Relaxed surfaces of NiGaSn (F-43m)

Miller indices refer to the conventional cell with roughly a = 6.0 Å. A slab's termination, or an adsorbate's site, needn't be the most stable one. Unless it was free, the lattice is the bulk crystal's, which may come from another functional.

A (100) slab with NiSn4 beyond the crystal's formula (Ga3Ni4Sn7), relaxed in r2SCAN:
14
Lattice="4.1806 0 0 0 4.1806 0 0 0 26.1045" pbc="T T F"
Sn 0 2.09 6.772
Sn 2.09 0 7.128
Ni 2.09 2.09 8.669
Ga 2.09 0 10.082
Sn 0 2.09 10.076
Ni 0 0 11.559
Sn 2.09 0 13.052
Ga 0 2.09 13.052
Ni 2.09 2.09 14.546
Ga 2.09 0 16.023
Sn 0 2.09 16.029
Ni 0 0 17.436
Sn 2.09 0 18.976
Sn 0 2.09 19.333

A (100) slab with Sn6 beyond the crystal's formula (Ga8Ni8Sn14), relaxed in r2SCAN:
30
Lattice="5.9123 0 0 0 5.9123 0 0 0 32.0168" pbc="T T F"
Sn 5.651 2.778 7.989
Sn 1.397 4.442 9.885
Sn 1.496 1.412 10.011
Sn 4.277 4.535 10.01
Ga 4.373 1.505 10.185
Ni 5.815 0.006 11.574
Ni 2.871 2.949 11.589
Ga 1.373 1.482 13.013
Ga 4.344 4.424 13.012
Sn 4.359 1.488 13.067
Sn 1.368 4.42 13.059
Ni 5.82 2.956 14.549
Ni 2.861 5.912 14.5
Sn 1.398 1.478 16.008
Ga 4.352 1.478 16.008
Ga 1.373 4.434 16.008
Sn 4.33 4.434 16.008
Ni 5.82 0 17.468
Ni 2.861 2.957 17.517
Sn 4.359 1.468 18.95
Ga 1.373 1.474 19.004
Sn 1.368 4.449 18.958
Ga 4.344 4.445 19.004
Ni 2.871 0.007 20.428
Ni 5.815 2.95 20.442
Ga 4.373 1.451 21.832
Sn 1.496 1.545 22.005
Sn 4.277 4.333 22.006
Sn 1.397 4.426 22.132
Sn 5.651 0.178 24.028

A (100) slab with Sn4 beyond the crystal's formula (Ga8Ni8Sn12), relaxed in r2SCAN:
28
Lattice="5.9123 0 0 0 5.9123 0 0 0 26.1045" pbc="T T F"
Sn 1.478 4.434 6.756
Sn 1.478 1.478 7.035
Sn 4.434 4.434 7.035
Ga 4.434 1.478 7.324
Ni 5.898 0.015 8.625
Ni 2.971 2.941 8.625
Ga 1.478 1.478 10.026
Ga 4.434 4.434 10.026
Sn 4.434 1.478 10.15
Sn 1.478 4.434 10.05
Ni 0.016 2.972 11.563
Ni 2.94 5.896 11.563
Sn 1.478 1.478 13.052
Ga 4.434 1.478 13.052
Ga 1.478 4.434 13.052
Sn 4.434 4.434 13.052
Ni 2.94 2.972 14.542
Ni 0.016 5.896 14.542
Sn 4.434 1.478 15.955
Ga 1.478 1.478 16.078
Sn 1.478 4.434 16.054
Ga 4.434 4.434 16.078
Ni 2.971 0.015 17.48
Ni 5.898 2.941 17.48
Ga 4.434 1.478 18.78
Sn 1.478 1.478 19.069
Sn 4.434 4.434 19.069
Sn 1.478 4.434 19.349

A (100) slab with Ga2Sn4 beyond the crystal's formula (Ga10Ni8Sn12), relaxed in r2SCAN:
30
Lattice="5.9123 0 0 0 5.9123 0 0 0 29.0606" pbc="T T F"
Sn 0 0 6.68
Sn 4.249 1.66 8.527
Sn 1.663 4.252 8.527
Ga 1.385 1.382 8.719
Ga 4.527 4.53 8.719
Ni 2.956 0 10.102
Ni 0 2.956 10.099
Ga 4.435 1.482 11.522
Ga 1.477 4.431 11.522
Sn 1.461 1.462 11.587
Sn 4.452 4.45 11.587
Ni 2.956 2.956 13.03
Ni 0 0 13.087
Ga 1.478 1.469 14.53
Sn 4.434 1.494 14.53
Sn 1.478 4.418 14.53
Ga 4.434 4.444 14.53
Ni 2.956 0 15.973
Ni 0 2.956 16.031
Sn 1.496 1.462 17.474
Ga 4.434 1.482 17.539
Ga 1.479 4.431 17.539
Sn 4.417 4.45 17.474
Ni 0 0 18.959
Ni 2.956 2.956 18.961
Ga 1.571 1.382 20.342
Ga 4.341 4.53 20.342
Sn 4.619 1.66 20.534
Sn 1.293 4.252 20.534
Sn 2.956 0 22.38
